Relaxed point defects in Fe2GeSi (P4/mmm)

Each is one defect in a periodic cell, named by the atoms that it adds and removes. Nearby atoms may have rearranged, and its site needn't be the most stable one. Unless it was free, the lattice is the bulk crystal's, which may come from another functional.

One Fe vacancy (Fe31Ge16Si16, net moment 0.1 μB), relaxed in r2SCAN:
63
Lattice="5.5775 5.5775 -5.6099 5.5775 -5.5775 -5.6099 -5.5775 -5.5775 -5.6099" pbc="T T T"
Si 4.222 -4.222 -14.064
Fe 2.789 -5.577 -12.676
Fe 2.787 -2.787 -12.667
Fe 5.577 -2.789 -12.676
Ge 1.396 -6.977 -11.222
Ge 1.396 -4.178 -11.222
Ge 4.18 -4.18 -11.224
Ge 4.178 -1.396 -11.222
Ge 6.977 -1.396 -11.222
Ge 1.343 -1.343 -11.161
Fe 0 -8.342 -9.765
Fe 0 -5.577 -9.766
Fe 2.789 -5.577 -9.768
Fe 0 -2.813 -9.765
Fe 2.786 -2.786 -9.762
Fe 5.577 -2.789 -9.768
Fe 2.813 0 -9.765
Fe 5.577 0 -9.766
Fe 8.342 0 -9.765
Si -1.356 -1.356 -8.454
Si 1.356 -1.356 -8.454
Si 1.356 1.356 -8.454
Si -1.399 -6.968 -8.41
Si 1.399 -6.968 -8.41
Si -1.399 -4.187 -8.41
Si 1.399 -4.187 -8.41
Si 4.181 -4.181 -8.415
Si 4.187 -1.399 -8.41
Si 6.968 -1.399 -8.41
Si 4.187 1.399 -8.41
Si 6.968 1.399 -8.41
Fe -2.793 -5.577 -7.062
Fe 0 -5.577 -7.06
Fe 2.793 -5.577 -7.062
Fe -2.79 -2.79 -7.057
Fe 0 -2.789 -7.066
Fe 2.79 -2.79 -7.057
Fe 5.577 -2.793 -7.062
Fe 0 0 -7.07
Fe 2.789 0 -7.066
Fe 5.577 0 -7.06
Fe 2.79 2.79 -7.057
Fe 5.577 2.793 -7.062
Ge -4.234 -4.234 -5.551
Ge -1.4 -4.182 -5.612
Ge 1.4 -4.182 -5.612
Ge 4.234 -4.234 -5.551
Ge -1.397 -1.397 -5.614
Ge 1.397 -1.397 -5.614
Ge 4.182 -1.4 -5.612
Ge 1.397 1.397 -5.614
Ge 4.182 1.4 -5.612
Ge 4.234 4.234 -5.551
Fe -2.792 -2.792 -4.152
Fe 0 -2.789 -4.158
Fe 2.792 -2.792 -4.152
Fe 0 0 -4.178
Fe 2.789 0 -4.158
Fe 2.792 2.792 -4.152
Si -1.397 -1.397 -2.805
Si 1.397 -1.397 -2.805
Si 1.397 1.397 -2.805
Fe 0 0 -1.49
